Relaxed structures from a DFT study of gaseous W(CO)5(NCMe); name: (acetonitrile)pentacarbonyltungsten

They can include metastable forms and fragments. An ion may have rearranged or come apart. Learned potentials proposed many of the starting structures.

The neutral form of W(CO)5(NCMe) (7 C, 3 H, 1 N, 5 O and 1 W atoms, singlet), relaxed in ωB97X-D3(BJ):
17
pbc="F F F"
W 0.23 0.711 0.938
C 1.076 2.116 -0.308
O 1.554 2.917 -0.971
C 2.071 -0.176 1.188
O 3.099 -0.651 1.354
C -1.605 1.62 0.718
O -2.618 2.145 0.621
C 0.612 1.894 2.498
O 0.832 2.577 3.4
C -0.606 -0.666 2.22
O -1.063 -1.41 2.96
C -0.691 -2.138 -2.822
C -0.411 -1.273 -1.678
N -0.191 -0.593 -0.782
H -1.086 -3.102 -2.47
H -1.435 -1.659 -3.475
H 0.232 -2.311 -3.392

The cation of W(CO)5(NCMe) (7 C, 3 H, 1 N, 5 O and 1 W atoms, charge +1, doublet), relaxed in ωB97X-D3(BJ):
17
pbc="F F F"
W 0.231 0.71 0.942
C 1 2.161 -0.365
O 1.4 2.958 -1.062
C 2.056 -0.283 1.242
O 3.035 -0.822 1.425
C -1.598 1.694 0.634
O -2.574 2.241 0.466
C 0.631 1.937 2.553
O 0.853 2.609 3.44
C -0.542 -0.749 2.239
O -0.939 -1.534 2.951
C -0.689 -2.111 -2.799
C -0.408 -1.254 -1.654
N -0.186 -0.579 -0.754
H -1.035 -3.093 -2.445
H -1.465 -1.647 -3.424
H 0.231 -2.238 -3.389

The anion of W(CO)5(NCMe) (7 C, 3 H, 1 N, 5 O and 1 W atoms, charge -1, doublet), relaxed in ωB97X-D3(BJ):
17
pbc="F F F"
W 0.083 1.152 1.035
C 1.135 2.848 0.586
O 1.731 3.806 0.325
C 1.607 0.026 0.304
O 2.464 -0.633 -0.122
C -1.555 2.292 1.486
O -2.484 2.933 1.743
C 0.703 1.032 2.881
O 1.074 0.959 3.983
C -1.067 -0.519 1.139
O -1.715 -1.482 1.173
C -0.245 -1.87 -1.984
C -0.498 -2.467 -3.298
N -0.695 -2.94 -4.329
H -0.886 -2.337 -1.224
H 0.808 -2.006 -1.701
H -0.459 -0.791 -1.997
